Relaxed structures from a DFT study of an N vacancy near the interface of Si3N4 on Si(111)

They can include metastable forms and reference structures, such as a clean host or a free molecule. Learned potentials proposed many of the starting structures, and made any amorphous part.

A periodic cell (H25N82Si172, net moment 1 μB), relaxed in r2SCAN:
279
Lattice="11.5491 0 0 0 13.3358 0 -0.9832 0.6514 26.3475" pbc="T T T"
Si 1.676 3.34 0.387
Si 7.498 6.516 0.462
Si 11.205 6.686 0.462
Si 3.653 6.932 0.573
Si 1.805 10.186 0.639
Si 3.542 0.162 0.699
Si 11.248 0.285 0.726
Si 5.698 10.21 0.72
Si 5.394 3.662 0.789
Si 9.343 10.237 0.926
Si 9.43 3.38 0.991
Si 7.522 0.181 1.14
Si 1.695 5.654 1.136
Si 11.344 9.002 1.256
Si 7.499 8.857 1.377
Si 3.561 2.377 1.489
Si 3.698 9.105 1.458
Si 1.618 12.397 1.47
Si 5.498 12.405 1.549
Si 7.342 2.479 1.624
Si 9.387 5.663 1.593
Si 5.503 5.822 1.585
Si 11.404 2.394 1.687
Si 9.457 12.414 1.803
Si 1.708 5.676 3.637
Si 11.351 9.014 3.71
Si 7.471 8.986 3.785
Si 3.655 9.057 3.816
Si 1.664 12.401 3.848
Si 3.595 2.386 3.856
Si 9.392 5.709 3.928
Si 5.55 5.775 3.929
Si 5.507 12.414 3.887
Si 7.437 2.419 3.955
Si 11.351 2.377 4.002
Si 9.451 12.39 4.082
Si 1.715 7.894 4.52
Si 3.599 4.612 4.613
Si 11.356 4.622 4.641
Si 9.421 7.95 4.611
Si 7.443 11.25 4.597
Si 3.594 11.274 4.611
Si 1.714 1.261 4.728
Si 5.514 1.295 4.694
Si 9.375 1.304 4.749
Si 7.454 4.629 4.72
Si 5.547 7.978 4.697
Si 11.362 11.211 4.673
Si 1.707 7.9 6.919
Si 5.526 1.289 7.046
Si -0.234 4.6 7.009
Si 3.604 4.592 7.005
Si 9.392 7.937 6.976
Si 5.528 7.964 7.043
Si -0.214 11.267 7.014
Si 3.604 11.276 6.955
Si 7.425 11.276 6.97
Si 1.702 1.27 7.077
Si 9.363 1.279 7.095
Si 7.462 4.615 7.061
Si -0.224 6.818 7.748
Si 1.704 10.135 7.71
Si 9.365 10.171 7.7
Si 1.672 3.505 7.845
Si 3.615 6.801 7.793
Si 7.448 6.841 7.794
Si 5.509 10.192 7.807
Si -0.239 13.508 7.835
Si 3.627 13.47 7.8
Si 5.544 3.509 7.858
Si 9.377 3.494 7.864
Si 7.419 13.489 7.855
Si 1.693 10.169 10.034
Si 9.351 10.169 10.022
Si -0.231 6.803 10.097
Si 7.416 6.822 10.143
Si 3.635 13.459 10.136
Si 1.649 3.507 10.223
Si 5.568 3.503 10.247
Si 9.349 3.467 10.241
Si 3.626 6.772 10.164
Si 5.496 10.187 10.168
Si -0.248 13.541 10.206
Si 7.399 13.479 10.251
Si -0.253 9.064 10.696
Si 3.611 2.353 10.844
Si 3.559 9.012 10.831
Si 7.443 9.06 10.836
Si 9.354 5.727 10.868
Si 1.696 12.385 10.875
Si 9.371 12.358 10.862
Si 1.681 5.741 11.006
Si -0.278 2.43 11.117
Si 5.545 5.715 11.11
Si 5.473 12.358 11.122
Si 7.442 2.34 11.164
Si -0.295 9.062 12.979
Si 3.585 2.344 13.143
Si 3.46 9.028 13.143
Si 9.335 5.79 13.186
Si 7.379 9.074 13.153
Si 9.363 12.334 13.181
Si 1.659 12.442 13.213
Si 1.756 5.782 13.396
Si 7.443 2.294 13.645
Si -0.318 2.556 13.553
Si 5.573 5.722 13.561
Si 5.386 12.308 13.567
Si 9.343 8.034 13.859
Si -0.221 11.236 13.856
Si 1.644 1.357 14.041
Si 5.417 8.08 14.004
Si 7.44 11.239 14.021
Si 3.62 4.468 14.113
Si 1.507 8.037 14.053
Si -0.277 5.017 14.2
Si 3.369 11.104 14.169
Si 9.503 1.053 14.276
Si 7.61 4.645 14.341
Si 5.282 1.201 14.358
H 7.642 11.044 15.49
N 9.653 8.21 15.577
N 5.367 8.69 15.627
N 0.104 11.188 15.598
N 3.496 3.878 15.723
N 1.92 1.455 15.753
H 7.046 2.153 15.798
N -0.573 5.856 15.815
N 1.01 8.399 15.774
N 2.97 10.428 15.806
N 9.798 13.56 15.832
H 9.346 9.105 15.948
N 8.059 4.804 16.038
N 4.739 1.229 16.094
H 6.124 8.351 16.219
Si 3.301 2.243 16.347
Si -0.454 7.597 16.298
Si 1.292 10.072 16.287
H 1.503 0.761 16.382
Si 9.686 5 16.634
Si 4.275 9.557 16.628
Si 10.916 12.37 16.619
H -0.33 3.169 16.654
N 7.123 2.247 16.811
N 10.243 3.378 16.834
Si 8.731 13.348 17.186
Si 7.077 3.939 17.274
Si 3.999 4.395 17.311
N 7.005 13.011 17.295
Si 5.915 1.153 17.391
N 5.606 4.616 17.529
H 3.21 7.613 17.528
H 8.146 7.863 17.524
N 9.634 11.89 17.647
H 3.495 12.496 17.593
H 1.972 5.423 17.731
N 5.183 10.574 17.674
N 0.614 13.027 17.666
N 3.646 8.491 17.803
N 3.222 2.874 17.934
N 10.805 8.139 18.026
N 0.958 10.352 17.98
N 2.918 5.527 18.082
Si 6.562 11.515 18.069
H 0.297 0.525 18.156
N 9.537 5.801 18.155
Si 9.619 2.705 18.27
N 9.369 1.03 18.41
Si 9.239 7.429 18.385
N 7.803 10.373 18.538
N 3.167 12.158 18.493
N 8.149 3.601 18.648
Si 1.499 11.891 18.631
H 10.052 5.382 18.922
N 5.109 1.432 19.033
Si 0.051 9.312 19.022
H 0.09 3.572 19.131
Si 4.391 11.141 19.149
Si 9.214 11.211 19.129
Si 4.412 8.369 19.32
N -0.607 2.89 19.404
N 6.105 8.123 19.396
H 7.317 1.089 19.541
Si 3.747 2.532 19.491
N 5.797 12.069 19.515
Si 7.317 9.268 19.692
Si 3.077 5.559 19.796
Si 8.671 0.667 19.919
H 1.567 2.106 20.011
N 8.463 7.792 19.986
N 10.309 10.144 19.994
Si 7.783 4.181 20.184
N 3.702 7.118 20.184
Si 5.52 13.59 20.2
N 4.062 4.144 20.317
N 6.604 5.422 20.307
N 1.139 8.954 20.34
N 4.072 9.821 20.26
N 1.413 11.859 20.343
N 8.563 12.332 20.298
N 2.426 1.868 20.512
Si 6.832 7.022 20.481
N 1.529 6.081 20.576
Si 2.182 7.671 20.847
H 9.08 7.882 20.8
N 9.29 4.517 20.928
Si 10.366 3.145 20.985
N 9.166 1.8 21.134
N 7.161 9.973 21.217
N 6.774 3.24 21.252
Si 5.513 4.426 21.272
Si 1.314 10.438 21.342
N 4.26 13.088 21.338
Si 2.625 12.531 21.471
N 6.549 0.646 21.563
Si 7.697 11.589 21.715
N 0.354 3.869 21.756
Si 10.173 10.107 21.778
Si 7.611 1.949 21.964
Si 0.7 5.526 21.955
Si 3.725 9.697 22.033
Si 2.006 1.287 22.131
N 6.594 7.393 22.155
N 2.686 11.006 22.299
N 2.685 8.31 22.38
Si 9.497 5.01 22.521
N -0.81 6.206 22.509
Si 6.576 9.013 22.547
N 0.116 10.447 22.502
N 9.081 11.18 22.596
Si 5.438 13.211 22.611
N 9.591 8.703 22.767
N 5.307 5.071 22.906
N 6.468 11.934 23.015
N 0.631 1.668 23.138
N 5.041 9.58 23.06
N 8.146 5.51 23.335
Si 0.18 3.339 23.382
N 10.019 3.525 23.35
H 2.503 5.286 23.408
N 1.681 5.882 23.352
Si 6.57 6.164 23.397
N 3.386 3.067 23.54
Si 10.501 7.476 23.637
N 7.842 1.892 23.657
Si 1.984 7.542 23.79
Si 8.884 9.936 23.796
N 4.949 0.737 24.001
Si 3.355 1.486 24.031
Si 4.603 4.036 24.143
N 0.433 8.227 24.122
N 7.255 9.574 24.084
Si 5.906 10.689 24.072
Si 0.184 9.955 24.163
Si 6.392 1.594 24.582
Si 9.171 2.639 24.56
Si 0.589 1.589 24.884
N 10.166 10.187 24.897
H 2.039 11.196 24.948
N 5.793 3.104 24.981
Si 8.436 5.702 25.015
H 3.889 8.127 24.958
N 0.668 3.365 25.068
N 9.746 6.877 25.136
N 6.831 6.481 25.163
N 2.994 7.694 25.174
N 1.135 10.848 25.244
H 4.859 12.278 25.225
N 2.192 0.928 25.292
N 10.364 1.397 25.333
H 6.562 3.696 25.292
H 10.133 11.116 25.3
H 3.657 5.805 25.429
N 5.012 11.28 25.376
N 4.135 4.915 25.516
N 8.634 4.024 25.584
H 7.638 13.285 25.57
N 7.074 0.743 25.848
H 8.153 11.289 25.841

A periodic cell (H25N82Si172, charge +3), relaxed in r2SCAN:
279
Lattice="11.5491 0 0 0 13.3358 0 -0.9832 0.6514 26.3475" pbc="T T T"
Si 1.677 3.36 0.472
Si 7.533 6.511 0.481
Si 11.235 6.702 0.511
Si 3.686 6.99 0.633
Si 11.249 0.271 0.733
Si 1.782 10.207 0.684
Si 5.675 10.198 0.74
Si 5.36 3.665 0.79
Si 3.609 0.182 0.899
Si 9.476 3.328 0.888
Si 9.324 10.233 0.934
Si 7.488 0.155 1.104
Si 1.728 5.685 1.179
Si 11.333 9.015 1.31
Si 7.486 8.854 1.387
Si 3.676 9.14 1.524
Si 1.634 12.409 1.526
Si 3.56 2.408 1.597
Si 7.358 2.474 1.554
Si 9.416 5.624 1.564
Si 5.527 5.824 1.582
Si 11.41 2.38 1.701
Si 5.526 12.367 1.65
Si 9.441 12.421 1.774
Si 1.721 5.693 3.67
Si 11.345 9.024 3.742
Si 7.465 8.986 3.795
Si 3.594 2.414 3.938
Si 7.445 2.423 3.909
Si 9.401 5.686 3.912
Si 5.559 5.775 3.93
Si 3.645 9.075 3.868
Si 1.645 12.409 3.898
Si 11.348 2.379 4.016
Si 5.507 12.404 3.964
Si 9.434 12.406 4.063
Si 11.364 4.626 4.641
Si 1.708 7.906 4.55
Si 9.415 7.936 4.596
Si 7.449 11.246 4.62
Si 5.529 1.306 4.699
Si 9.366 1.312 4.74
Si 3.607 4.641 4.652
Si 7.46 4.623 4.702
Si 5.544 7.978 4.704
Si 11.334 11.224 4.686
Si 3.578 11.284 4.653
Si 1.706 1.27 4.755
Si 1.699 7.91 6.942
Si -0.238 4.609 7.006
Si 3.604 4.615 7.033
Si 7.463 4.621 7.044
Si 9.388 7.936 6.966
Si 5.527 7.968 7.049
Si -0.233 11.28 7.024
Si 3.591 11.286 6.984
Si 7.428 11.28 6.987
Si 1.692 1.282 7.096
Si 5.532 1.306 7.05
Si 9.353 1.291 7.089
Si -0.234 6.824 7.748
Si 1.685 10.148 7.715
Si 9.36 10.169 7.704
Si 1.664 3.521 7.842
Si 9.373 3.505 7.848
Si 3.612 6.819 7.812
Si 7.449 6.844 7.783
Si 5.504 10.197 7.803
Si -0.254 13.521 7.834
Si 3.625 13.487 7.795
Si 5.548 3.526 7.852
Si 7.416 13.498 7.853
Si 1.674 10.181 10.035
Si 9.344 10.176 10.023
Si -0.245 6.813 10.096
Si 7.422 6.835 10.131
Si 3.627 13.475 10.127
Si 1.633 3.527 10.213
Si 5.569 3.527 10.234
Si 9.339 3.486 10.222
Si 3.622 6.791 10.179
Si 5.487 10.194 10.159
Si 7.39 13.491 10.245
Si -0.264 13.557 10.202
Si -0.266 9.071 10.695
Si 3.604 2.379 10.795
Si 3.545 9.033 10.825
Si 7.436 9.07 10.823
Si 9.348 5.735 10.875
Si 1.682 12.4 10.855
Si 9.359 12.371 10.851
Si 1.668 5.757 10.996
Si -0.297 2.45 11.096
Si 7.439 2.358 11.136
Si 5.557 5.736 11.097
Si 5.464 12.365 11.097
Si -0.313 9.07 12.977
Si 3.577 2.394 13.083
Si 3.44 9.048 13.136
Si 7.375 9.09 13.139
Si 9.34 5.797 13.2
Si 9.339 12.342 13.168
Si 1.635 12.462 13.19
Si 1.737 5.797 13.384
Si -0.341 2.567 13.531
Si 5.607 5.759 13.542
Si 5.37 12.317 13.531
Si 7.443 2.32 13.608
Si -0.246 11.249 13.831
Si 9.327 8.04 13.861
Si 1.633 1.389 13.966
Si 3.644 4.534 14.04
Si 1.489 8.046 14.044
Si 5.41 8.111 13.977
Si 7.42 11.25 14.01
Si 3.34 11.134 14.147
Si 5.29 1.23 14.247
Si -0.281 5.011 14.218
Si 9.484 1.061 14.254
Si 7.631 4.648 14.367
H 7.618 11.05 15.482
N 9.63 8.193 15.588
N 5.352 8.746 15.6
N 0.052 11.19 15.59
N 1.915 1.533 15.68
N 3.561 3.963 15.668
H 7.156 2.147 15.772
N 0.986 8.398 15.786
N 2.914 10.459 15.804
N -0.574 5.825 15.863
H 9.351 9.102 15.949
N 9.774 13.596 15.85
N 4.739 1.267 15.991
N 8.101 4.734 16.093
Si 3.324 2.306 16.199
H 6.141 8.471 16.182
H 1.531 0.832 16.314
Si -0.475 7.578 16.292
Si 1.243 10.079 16.256
Si 4.22 9.571 16.573
Si 10.867 12.38 16.585
H -0.303 3.076 16.736
Si 9.723 4.954 16.717
N 7.158 2.197 16.793
N 10.357 3.386 17.108
Si 8.7 13.372 17.184
Si 5.905 1.114 17.25
Si 7.107 3.871 17.305
Si 4.022 4.417 17.274
N 6.975 12.986 17.251
H 3.145 7.645 17.476
H 8.106 7.786 17.526
N 5.096 10.624 17.633
N 0.605 13.054 17.616
N 5.615 4.5 17.66
H 1.984 5.364 17.74
N 9.611 11.906 17.669
N 3.182 2.905 17.806
N 3.624 8.493 17.765
N 10.772 8.125 18.037
N 0.912 10.355 17.977
Si 6.523 11.514 18.031
H 0.284 0.553 18.105
N 2.918 5.51 18.119
N 9.537 5.767 18.235
Si 9.215 7.4 18.388
N 9.276 1 18.49
Si 9.651 2.659 18.457
N 7.74 10.349 18.506
H 3.457 12.979 18.488
Si 1.292 11.882 18.647
N 8.14 3.541 18.714
N 5.032 1.351 18.886
H 10.219 5.454 18.919
Si -0.019 9.312 19.021
N 3.053 12.166 18.964
Si 4.425 11.058 19.148
Si 9.15 11.185 19.121
Si 3.747 2.446 19.261
Si 4.408 8.337 19.263
N 6.089 8.069 19.367
H 7.116 0.923 19.49
N 5.747 12.069 19.501
H 0.03 3.397 19.631
Si 7.278 9.24 19.671
N -0.666 2.674 19.777
Si 2.981 5.677 19.812
Si 8.483 0.557 19.915
N 8.435 7.782 19.993
N 10.236 10.123 20.006
Si 7.709 4.165 20.2
N 3.641 7.181 20.192
N 4.104 9.77 20.217
Si 5.489 13.614 20.152
N 6.541 5.421 20.312
N 1.085 9.048 20.342
N 8.441 12.254 20.315
H 1.757 1.54 20.36
N 1.058 12.006 20.359
N 2.592 2.1 20.483
Si 6.823 7.019 20.495
N 3.863 4.226 20.605
N 1.482 6.176 20.659
H 9.047 7.901 20.808
Si 2.726 12.338 20.842
Si 2.128 7.786 20.86
N 9.21 4.4 21.006
N 8.862 1.612 21.189
Si 9.988 2.857 21.213
N 7.072 9.922 21.201
N 4.093 13.205 21.24
N 6.658 3.239 21.253
Si 1.164 10.543 21.349
Si 5.51 4.494 21.354
N 6.326 0.683 21.585
Si 2.721 3.299 21.694
Si 7.601 11.512 21.726
Si 10.117 10.076 21.806
Si 7.387 1.91 22.017
N 1.135 3.927 22.049
Si 3.704 9.72 21.962
N 2.68 11.079 21.996
Si 0.938 5.613 22.168
N 6.609 7.36 22.18
N 2.633 8.424 22.376
Si 9.58 4.982 22.517
Si 6.502 8.984 22.553
N 0.046 10.478 22.556
N 8.986 11.107 22.606
Si 5.202 13.199 22.578
N -0.665 6.064 22.653
N 9.599 8.633 22.787
N 10.262 3.231 23.029
N 5.348 5.089 22.969
N 4.972 9.58 23.037
N 6.315 11.944 22.957
N 3.473 3.016 23.218
N 1.184 1.543 23.399
Si 0.492 3.147 23.417
N 8.251 5.485 23.351
N 1.979 6.068 23.444
Si 6.654 6.146 23.443
N 7.738 1.883 23.683
Si 10.56 7.453 23.698
Si 8.829 9.865 23.816
N 4.622 0.713 23.929
Si 2.08 7.722 23.866
Si 2.961 1.501 24.007
Si 4.546 4.057 24.114
N 7.179 9.564 24.073
Si 5.827 10.69 24.066
H 1.94 5.432 24.236
N 0.461 8.273 24.159
Si 0.127 9.986 24.218
Si 9.216 2.526 24.465
Si 6.19 1.496 24.55
N 5.624 3.017 24.94
N 10.098 10.151 24.914
H 1.976 11.261 24.988
Si 0.613 1.552 25.084
N 0.659 3.379 25.127
Si 8.52 5.672 25.055
H 3.962 8.324 25.082
N 6.894 6.43 25.179
N 9.8 6.87 25.174
N 3.058 7.895 25.249
H 4.733 12.245 25.222
N 10.365 1.348 25.291
H 6.386 3.579 25.316
N 1.071 10.908 25.274
H 3.689 5.821 25.405
H 10.026 11.058 25.357
N 4.927 11.253 25.373
N 2.249 1.014 25.523
N 8.792 3.953 25.46
N 3.966 4.848 25.482
H 7.488 13.185 25.498
H 8.124 11.266 25.842
N 6.807 13.883 25.763

A periodic cell (H25N82Si172, net moment 1 μB), relaxed in r2SCAN:
279
Lattice="11.5491 0 0 0 13.3358 0 -0.9832 0.6514 26.3475" pbc="T T T"
Si 7.445 6.555 0.433
Si 1.616 3.275 0.476
Si 11.165 6.697 0.473
Si 3.612 6.939 0.557
Si 1.796 10.226 0.626
Si 11.115 0.374 0.694
Si 5.713 10.188 0.715
Si 3.639 0.143 0.85
Si 5.258 3.686 0.757
Si 9.344 10.249 0.922
Si 9.349 3.446 1.014
Si 7.535 0.158 1.141
Si 1.66 5.633 1.126
Si 11.342 9.017 1.261
Si 7.506 8.866 1.395
Si 3.681 9.122 1.448
Si 1.556 12.48 1.353
Si 5.466 5.839 1.539
Si 3.513 2.371 1.589
Si 7.301 2.481 1.629
Si 9.328 5.71 1.606
Si 5.554 12.361 1.621
Si 11.316 2.421 1.727
Si 9.459 12.41 1.851
Si 1.679 5.685 3.635
Si 11.34 9.03 3.713
Si 7.462 8.989 3.801
Si 3.64 9.066 3.807
Si 1.639 12.419 3.774
Si 3.569 2.397 3.93
Si 9.359 5.739 3.938
Si 5.521 5.763 3.9
Si 5.516 12.399 3.943
Si 7.388 2.423 3.965
Si 11.314 2.4 4.029
Si 9.423 12.39 4.116
Si 1.701 7.904 4.519
Si 3.57 4.632 4.63
Si 11.324 4.645 4.649
Si 9.414 7.969 4.63
Si 3.56 11.288 4.594
Si 1.674 1.255 4.73
Si 5.49 1.289 4.727
Si 7.428 4.639 4.715
Si 5.529 7.972 4.678
Si 7.439 11.24 4.651
Si 11.359 11.231 4.667
Si 9.343 1.312 4.754
Si 1.7 7.912 6.919
Si 3.59 11.284 6.943
Si -0.249 4.622 7.014
Si 3.592 4.61 7.018
Si 5.519 7.965 7.03
Si 9.388 7.953 6.99
Si -0.216 11.279 7.011
Si 7.42 11.275 7.009
Si 1.683 1.275 7.077
Si 5.516 1.295 7.072
Si 9.341 1.293 7.1
Si 7.447 4.627 7.058
Si 1.697 10.146 7.714
Si 9.37 10.184 7.72
Si 1.657 3.515 7.839
Si -0.228 6.835 7.758
Si 3.607 6.816 7.8
Si 7.441 6.853 7.792
Si 5.492 10.193 7.805
Si -0.257 13.519 7.837
Si 3.61 13.474 7.8
Si 5.534 3.522 7.863
Si 9.364 3.509 7.863
Si 7.41 13.495 7.875
Si 1.694 10.18 10.037
Si 9.357 10.181 10.039
Si -0.229 6.82 10.104
Si 7.418 6.836 10.14
Si 3.631 13.466 10.133
Si 1.646 3.521 10.216
Si 5.569 3.517 10.248
Si 9.347 3.484 10.239
Si 3.629 6.788 10.169
Si 5.492 10.192 10.166
Si -0.254 13.553 10.207
Si 7.399 13.489 10.265
Si -0.248 9.078 10.712
Si 3.609 2.364 10.828
Si 3.558 9.025 10.84
Si 7.444 9.071 10.84
Si 9.357 5.743 10.869
Si 1.693 12.396 10.873
Si 9.372 12.37 10.879
Si 1.684 5.755 11.003
Si -0.279 2.444 11.112
Si 5.551 5.729 11.109
Si 5.471 12.364 11.118
Si 7.446 2.355 11.163
Si -0.28 9.08 12.995
Si 3.597 2.36 13.122
Si 9.354 5.808 13.187
Si 3.473 9.045 13.151
Si 7.39 9.085 13.161
Si 9.375 12.347 13.197
Si 1.668 12.454 13.209
Si 1.773 5.806 13.391
Si -0.304 2.57 13.546
Si 7.463 2.314 13.638
Si 5.595 5.739 13.555
Si 5.396 12.322 13.559
Si 9.359 8.05 13.868
Si -0.206 11.253 13.871
Si 1.658 1.369 14.022
Si 5.426 8.091 14.01
Si 7.447 11.251 14.023
Si 3.64 4.489 14.085
Si 1.523 8.06 14.069
Si -0.254 5.031 14.193
Si 3.38 11.123 14.173
Si 9.522 1.068 14.285
Si 5.307 1.222 14.326
Si 7.636 4.662 14.343
H 7.639 11.047 15.492
N 9.673 8.217 15.586
N 5.359 8.675 15.641
N 0.13 11.214 15.611
N 1.941 1.466 15.732
N 3.52 3.898 15.692
H 7.115 2.147 15.785
N -0.542 5.861 15.813
N 1.029 8.423 15.792
N 2.983 10.451 15.811
N 9.824 13.582 15.844
N 8.098 4.808 16.043
H 9.36 9.107 15.967
N 4.767 1.25 16.056
H 6.097 8.312 16.242
Si 3.327 2.258 16.305
Si -0.431 7.605 16.304
Si 1.311 10.101 16.31
H 1.515 0.793 16.377
H -0.292 3.147 16.64
Si 9.73 4.991 16.636
Si 4.276 9.564 16.634
Si -0.608 12.391 16.635
N 7.162 2.244 16.799
N 10.288 3.368 16.843
Si 8.747 13.355 17.189
Si 7.109 3.935 17.263
Si 4.019 4.406 17.283
N 7.024 13.008 17.26
Si 5.937 1.156 17.353
N 5.63 4.605 17.512
H 3.191 7.634 17.527
H 8.175 7.8 17.517
N 9.651 11.892 17.644
H 3.481 12.442 17.56
H 1.987 5.432 17.681
N 5.187 10.576 17.675
N 0.623 13.062 17.695
N 3.623 8.512 17.808
N 3.236 2.885 17.886
N 10.832 8.14 18.036
N 0.971 10.396 18.007
Si 6.581 11.506 18.035
N 2.923 5.532 18.06
H 0.264 0.547 18.18
N 9.61 5.783 18.166
Si 9.655 2.697 18.276
N 9.383 1.024 18.431
Si 9.274 7.405 18.392
N 7.82 10.352 18.509
N 3.182 12.176 18.494
N 8.193 3.606 18.634
Si 1.515 11.94 18.68
H 10.229 5.403 18.875
N 5.128 1.449 18.983
Si 0.078 9.325 19.027
Si 9.229 11.191 19.114
H 0.188 3.451 19.17
Si 4.412 11.17 19.164
Si 4.388 8.385 19.324
Si 3.76 2.556 19.435
N -0.594 2.865 19.433
N 6.084 8.105 19.367
H 7.332 1.06 19.519
N 5.846 12.076 19.478
Si 7.316 9.236 19.647
Si 3.05 5.567 19.775
Si 8.68 0.645 19.94
H 1.695 1.611 19.918
N 8.454 7.765 19.971
N 10.327 10.13 19.984
Si 5.553 13.606 20.14
Si 7.823 4.179 20.165
N 3.662 7.125 20.176
N 4.062 4.155 20.273
N 6.626 5.408 20.275
N 1.168 8.991 20.347
N 4.084 9.842 20.269
N 8.58 12.302 20.293
N 1.434 11.979 20.407
N 2.471 1.951 20.481
Si 6.81 7.01 20.455
N 1.513 6.038 20.62
H 9.049 7.877 20.801
Si 2.154 7.668 20.872
Si 10.377 3.109 21.004
N 9.299 4.478 20.982
N 9.155 1.775 21.177
N 6.767 3.212 21.15
Si 5.527 4.386 21.174
N 7.184 9.902 21.187
N 4.307 13.014 21.248
Si 1.353 10.514 21.357
N 6.548 0.641 21.531
Si 2.661 12.665 21.584
Si 7.76 11.495 21.683
Si 10.222 10.051 21.763
Si 7.563 1.957 21.947
N 0.315 3.768 21.897
Si 0.705 5.441 22.022
Si 3.728 9.73 22.041
N 6.494 7.341 22.128
Si 2.212 1.624 22.201
N 2.714 11.06 22.332
N 2.69 8.329 22.389
Si 6.563 8.967 22.524
N 0.15 10.408 22.506
Si 5.493 13.056 22.486
Si 9.479 4.959 22.588
N -0.785 6.117 22.611
N 9.129 11.111 22.572
N 9.627 8.641 22.734
N 5.267 4.918 22.87
N 6.552 11.845 22.943
H 2.717 5.55 23.094
N 5.053 9.574 23.052
N 3.41 2.601 23.157
N 0.79 1.608 23.251
N 8.097 5.528 23.324
N 1.78 5.873 23.331
Si 6.496 6.119 23.381
Si 0.06 3.163 23.532
N 9.937 3.506 23.484
N 7.621 2.059 23.649
Si 10.504 7.44 23.66
Si 1.994 7.551 23.789
Si 8.91 9.87 23.767
N 5.027 13.735 23.938
Si 4.403 3.878 23.952
N 0.436 8.188 24.147
N 7.283 9.505 24.052
Si 5.963 10.649 24.063
Si 0.196 9.926 24.167
Si 3.836 1.489 24.41
Si 6.375 1.343 24.531
Si 8.942 2.737 24.665
N 10.172 10.147 24.885
H 2.06 11.152 24.934
Si 0.973 1.448 24.991
N 5.181 2.585 24.962
Si 8.33 5.777 25.014
H 3.893 8.142 24.975
N 6.716 6.532 25.117
N 9.671 6.919 25.146
N 0.683 3.213 25.185
N 3.011 7.676 25.17
N 1.152 10.822 25.236
H 4.881 12.203 25.184
H 3.581 5.645 25.264
H 10.114 11.088 25.258
N 2.61 0.972 25.42
N 3.955 4.703 25.372
N 5.064 11.217 25.375
N 9.688 1.482 25.477
N 8.443 4.153 25.619
H 8.049 13.909 25.714
H 8.161 11.289 25.841
N 7.023 13.918 25.838
H 5.351 2.91 25.924
